Relaxed surfaces of Mn2C (Pnnm)

Miller indices refer to the conventional cell with roughly a = 4.8 Å, b = 4.4 Å, c = 2.9 Å. A slab's termination, or an adsorbate's site, needn't be the most stable one. Unless it was free, the lattice is the bulk crystal's, which may come from another functional.

A (111) slab (20 C and 40 Mn atoms, net moment 113 μB), relaxed in r2SCAN:
60
Lattice="5.5442 0 0 2.4685 10.4644 0 0 0 25.2054" pbc="T T F"
C 4.751 1.254 7.64
Mn 3.857 2.84 8.016
Mn 0.842 2.454 8.103
C 5.333 4.107 8.136
Mn 5.495 8.033 8.076
C 4.04 9.318 8.117
Mn 2.786 7.776 8.242
Mn 2.924 0.333 8.264
Mn 1.286 5.359 8.422
Mn 4.011 5.433 8.529
Mn 2.564 10.415 8.538
C 2.516 2.05 9.185
C 6.792 7.159 9.289
Mn 2.606 3.714 10.247
Mn 5.382 3.904 10.228
Mn 4.038 9.187 10.21
Mn 6.782 8.912 10.316
C 2.496 10.431 10.449
C 3.95 5.22 10.464
Mn 5.281 6.731 10.509
Mn 4.029 1.311 10.558
Mn 1.28 1.466 10.566
Mn 2.498 6.476 10.654
C 1.194 3.182 11.513
C 5.281 8.431 11.52
Mn 3.94 5.144 12.401
Mn 7.968 10.383 12.399
Mn 1.175 4.881 12.517
Mn 5.213 10.152 12.492
C 4.006 1.178 12.603
C 2.468 6.41 12.603
Mn 5.268 2.668 12.713
Mn 3.762 7.939 12.689
Mn 2.514 2.437 12.807
Mn 6.542 7.675 12.804
C 5.2 4.388 13.685
C 3.743 9.637 13.692
Mn 1.188 0.889 14.639
Mn 3.984 1.044 14.647
Mn 2.439 6.343 14.552
Mn 5.2 6.089 14.697
C 6.531 7.599 14.741
C 2.441 2.388 14.756
Mn 3.7 3.908 14.89
Mn 0.899 3.633 14.995
Mn 5.099 8.916 14.977
Mn 2.331 9.105 14.958
C 3.689 5.66 15.916
C 5.496 0.306 16.021
Mn 2.373 2.405 16.667
Mn 6.47 7.386 16.676
Mn 3.651 7.46 16.783
Mn 5.089 2.023 16.942
Mn 2.151 5.044 16.963
C 0.897 3.501 17.089
Mn 4.986 4.786 17.13
C 5.148 8.713 17.07
Mn 4.095 10.366 17.102
Mn 6.624 9.98 17.189
C 3.262 1.101 17.566
